Relaxed structures: Pmn21 WTe2(001) on Pmmn Cu3Al(021)

6 cells of WTe2(001) on 3 of Cu3Al(021), with [100] along [01-2]; the film is strained by −0.3% and −1.4% in the plane and +1.5% along its normal. The learned potential PET-MAD placed the film on the substrate, for up to three pairs of terminations. DFT then relaxed up to 6 Å on each side of the interface, with the rest of the substrate held and the rest of the film rigid, and the same atoms of each slab alone.

The strained slab of Pmn21 WTe2(001) alone (48 Te and 24 W atoms), relaxed in r2SCAN+rVV10:
72
Lattice="0 10.3395 0 -12.5254 0 0 0 0 25.6" pbc="T T F"
Te -6.831 1.468 7.09
Te -0.567 1.467 7.092
Te -6.831 4.913 7.09
Te -0.568 4.913 7.091
Te -6.829 8.36 7.093
Te -0.568 8.359 7.091
Te -10.009 3.191 7.701
Te -3.746 3.19 7.7
Te -10.009 6.637 7.701
Te -3.747 6.635 7.7
Te -10.009 10.083 7.701
Te -3.746 10.084 7.7
W -12.471 3.191 9.071
W -6.208 3.19 9.07
W -12.472 6.635 9.071
W -6.208 6.634 9.071
W -12.472 10.082 9.071
W -6.209 10.086 9.071
W -8.442 1.466 9.279
W -2.179 1.465 9.28
W -8.441 4.914 9.28
W -2.179 4.913 9.28
W -8.441 8.359 9.28
W -2.179 8.358 9.28
Te -10.905 1.466 10.643
Te -4.642 1.467 10.645
Te -10.905 4.913 10.644
Te -4.642 4.913 10.644
Te -10.905 8.358 10.644
Te -4.643 8.36 10.643
Te -7.823 3.19 11.263
Te -1.56 3.189 11.264
Te -7.822 6.636 11.264
Te -1.56 6.635 11.264
Te -7.823 10.082 11.264
Te -1.56 10.081 11.264
Te -11.441 3.188 14.321
Te -5.179 3.188 14.321
Te -11.441 6.635 14.321
Te -5.179 6.635 14.321
Te -11.441 10.081 14.321
Te -5.179 10.081 14.321
Te -8.294 1.47 14.937
Te -2.032 1.47 14.937
Te -8.294 4.917 14.937
Te -2.032 4.917 14.937
Te -8.294 8.363 14.937
Te -2.032 8.363 14.937
W -12.084 1.464 16.308
W -5.821 1.464 16.308
W -12.084 4.911 16.308
W -5.821 4.911 16.308
W -12.084 8.357 16.308
W -5.821 8.357 16.308
W -9.851 3.188 16.52
W -3.588 3.188 16.52
W -9.851 6.634 16.52
W -3.588 6.634 16.52
W -9.851 10.081 16.52
W -3.588 10.081 16.52
Te -7.383 3.184 17.904
Te -1.12 3.184 17.904
Te -7.383 6.63 17.904
Te -1.12 6.63 17.904
Te -7.383 10.077 17.904
Te -1.12 10.077 17.904
Te -10.496 1.464 18.506
Te -4.234 1.464 18.506
Te -10.496 4.911 18.506
Te -4.234 4.911 18.506
Te -10.496 8.357 18.506
Te -4.234 8.357 18.506
